Computed properties of Rb2NiBrCl2I (Amm2)

Rb2NiBrCl2I was modelled from Rb2PdCl3I (Amm2; itself a constructed crystal) by replacing 33.3% of the Cl by Br in an ordered pattern, then replacing Pd by Ni.

VASP relaxed the cell in HSE06, with PBE PAW potentials (Cl, Ni, Br, Rb_sv, I_GW), a 500 eV cutoff, Gaussian smearing of 0.02 eV, 25% exact exchange screened at 0.2 1/Å, and energies, forces and stresses corrected to twice the k-points along each axis by r2SCAN's change. A copy was also relaxed with r2SCAN (VASP) and the machine-learned potential PET-OMat-S.

Computing times, on virtual CPUs of a shared Intel Xeon server
Method | k-points | One run
HSE06 (VASP) | 4×2×2 | 5.1 min on 4 CPUs
r2SCAN (VASP) | 6×4×4 | 4.4 min on 2 CPUs
revTPSS (VASP) | 6×4×4 | 12 min on 1 CPU
M08-SO (VASP) | 3×2×2 | 4 min on 2 CPUs
PET-OMat-S | n/a | under 1 s on 1 CPU
One run is the wall time to compute the 7-atom cell from scratch, at fixed geometry with those k-points, plus any analysis of its bands, orbitals and charges, which differs between methods. Semilocal runs correct the energies, forces and stresses of HSE06 (VASP) for a coarse k-mesh, and a single run's time leaves them out.

The properties listed below are for a state with no moment on Ni. Spin-orbit coupling is left out of the properties listed below, though the crystal holds I. The formation energy's elemental references include the Br2 molecule and the I2 molecule. The HSE06 k-mesh is coarse, which can put its gap about 0.05 eV off.

The crystal is orthorhombic, Amm2 (No. 38), with a = 4.574 Å, b = 11.431 Å, c = 9.849 Å. Its sites are Br 2b (1/2, 0, 0.013); Cl 4e (1/2, 0.1919, 0.254); Rb 4d (0, 0.2368, 0.000); Ni 2b (1/2, 0, 0.255); I 2b (1/2, 0, 0.512).

Property | HSE06 | r2SCAN | PET-OMat-S
Band gap (eV) | 2.66 | 0.77 | n/a
Formation energy (eV/atom) | −1.445 | −1.461 | −1.333
Volume per atom (Å³) | 36.79 | 35.18 | 36.68
Bulk modulus (GPa) | n/a | n/a | 10
Harmonic-mean electron mass (m_e) | 1.079 | n/a | n/a

In HSE06 the gap is direct; the conduction edge is mainly Ni d. M08-SO typically makes a semiconductor's gap 1.7 eV too wide. The hybrid M08-SO in the program VASP disagrees on the band gap, giving 5.55 eV.

At 0 K, PET-OMat-S finds no imaginary vibration in a supercell of 56 atoms.